Relaxed point defects in CdSc2Te4 (Fd-3m)

Each is one defect in a periodic cell, named by the atoms that it adds and removes. Nearby atoms may have rearranged, and its site needn't be the most stable one. Unless it was free, the lattice is the bulk crystal's, which may come from another functional.

Te in place of one Cd atom (Cd15Sc32Te65, charge +2), relaxed in r2SCAN+rVV10:
112
Lattice="12.0981 -12.0981 0 12.0981 0 12.0981 0 -12.0981 12.0981" pbc="T T T"
Te 8.973 -9.181 2.91
Te 2.934 -3.151 2.918
Sc 6.046 -9.066 3.031
Sc 3.054 -6.078 3.033
Te 5.962 -6.158 3.116
Te 11.948 -12.275 3.186
Cd 10.58 -7.56 4.529
Cd 4.557 -1.536 4.529
Te 12.014 -15.013 5.912
Te 9.205 -12.196 5.914
Te 5.963 -8.984 5.941
Te 3.132 -6.156 5.942
Sc 3.049 -9.069 6.028
Sc 6.056 -6.059 6.039
Te 15.037 -12.015 6.146
Te 12.199 -9.181 6.143
Te 8.976 -5.957 6.144
Te 6.159 -3.139 6.145
Sc 12.124 -12.092 6.155
Sc 15.114 -9.101 6.152
Cd 13.603 -16.648 7.554
Cd 7.563 -10.615 7.556
Te 8.967 -15.237 8.953
Te 12.224 -11.991 9.019
Te 2.923 -9.186 8.959
Te 15.011 -9.203 9.019
Te 6.163 -5.951 8.955
Te 8.971 -3.145 8.958
Sc 15.152 -12.13 9.074
Sc 12.085 -9.063 9.071
Sc 9.078 -6.06 9.062
Sc 6.055 -3.035 9.064
Te 12.004 -18.27 9.174
Te 15.234 -15.04 9.155
Te 5.936 -12.201 9.18
Te 18.06 -12.214 9.155
Te 9.177 -8.982 9.152
Te 11.999 -6.156 9.151
Cd 10.577 -13.639 10.549
Cd 16.66 -7.553 10.548
Cd 4.555 -7.561 10.554
Cd 10.582 -1.532 10.554
Te 11.897 -20.985 11.904
Te 3.226 -12.31 11.917
Te 9.188 -18.268 11.985
Te 5.939 -15.02 11.99
Te 18.06 -15.041 11.985
Te 15.231 -12.212 11.986
Te 12.006 -8.986 11.983
Te 9.174 -6.153 11.983
Sc 12.108 -18.05 12.095
Sc 15.145 -15.128 12.069
Sc 6.166 -12.099 12.102
Sc 18.145 -12.127 12.067
Sc 9.092 -9.066 12.066
Sc 21.065 -9.089 12.092
Sc 12.085 -6.072 12.063
Sc 15.118 -3.148 12.101
Te 15.027 -18.059 12.183
Te 12.216 -15.18 12.201
Te 9.035 -11.997 12.202
Te 21.074 -12.01 12.181
Te 6.162 -9.182 12.184
Te 18.194 -9.199 12.202
Te 15.014 -6.018 12.203
Te 12.201 -3.142 12.183
Te 13.614 -22.698 13.612
Cd 7.564 -16.643 13.587
Cd 19.665 -16.647 13.616
Cd 13.615 -10.598 13.606
Te 12.202 -18.053 15.008
Te 15.014 -15.188 15
Te 6.17 -12.011 15.014
Te 18.207 -11.997 14.999
Te 9.035 -9.202 14.999
Te 12.223 -6.019 14.994
Sc 15.106 -18.05 15.093
Sc 12.086 -15.126 15.129
Sc 9.097 -12.132 15.132
Sc 21.065 -12.084 15.09
Sc 6.174 -9.108 15.094
Sc 12.129 -3.16 15.09
Te 18.029 -18.283 15.197
Te 9.179 -15.04 15.213
Te 21.307 -15.008 15.195
Te 12.006 -12.216 15.213
Te 15.233 -8.988 15.214
Te 15.298 -21.022 15.294
Cd 16.66 -13.641 16.635
Cd 10.572 -7.55 16.639
Te 18.034 -21.09 18.015
Te 15.221 -18.28 18.014
Te 12.005 -15.042 18.039
Te 9.177 -12.212 18.041
Sc 18.144 -18.163 18.125
Sc 9.08 -15.135 18.138
Sc 21.185 -15.119 18.123
Sc 12.087 -12.128 18.124
Te 21.068 -18.046 18.244
Te 18.258 -15.238 18.247
Te 15.02 -12.003 18.195
Te 12.214 -9.196 18.187
Cd 19.666 -22.683 19.651
Cd 13.634 -16.643 19.654
Te 18.258 -18.043 21.051
Sc 15.112 -12.095 21.059
Te 12.204 -12.002 21.055
Sc 12.111 -9.092 21.052
Sc 21.179 -18.157 21.161
Sc 18.145 -15.123 21.165
Te 21.288 -21.082 21.27
Te 15.223 -15.019 21.28
